Relaxed crystal structures

BaHgTe2 (Pnma), relaxed in r2SCAN+rVV10:
{"group": "Pnma", "cell": {"a": 8.315, "b": 4.603, "c": 15.431}, "sites": [["Ba", "4c", 0.3354, 0.75, 0.3512], ["Hg", "4c", 0.8553, 0.25, 0.4023], ["Te", "4c", 0.7099, 0.75, 0.4722], ["Te", "4c", 0.0636, 0.25, 0.2663]]}

BaCdTe2 (Pnma), no spin, relaxed in r2SCAN+rVV10:
{"group": "Pnma", "cell": {"a": 8.178, "b": 4.582, "c": 15.422}, "sites": [["Ba", "4c", 0.3614, 0.75, 0.3531], ["Cd", "4c", 0.9214, 0.25, 0.4065], ["Te", "4c", 0.756, 0.75, 0.4734], ["Te", "4c", 0.1009, 0.25, 0.256]]}

BaHgTe2 (Pmc21), relaxed in r2SCAN+rVV10:
{"group": "Pmc2_1", "cell": {"a": 4.645, "b": 15.906, "c": 8.109}, "sites": [["Ba", "2b", 0.5, 0.1008, 0.588], ["Ba", "2b", 0.5, 0.3919, 0.2707], ["Hg", "2a", 0, 0.1449, 0.0751], ["Hg", "2a", 0, 0.3506, 0.7485], ["Te", "2a", 0, 0.0187, 0.3083], ["Te", "2b", 0.5, 0.2283, 0.9627], ["Te", "2a", 0, 0.2591, 0.4737], ["Te", "2a", 0, 0.4704, 0.9785]]}
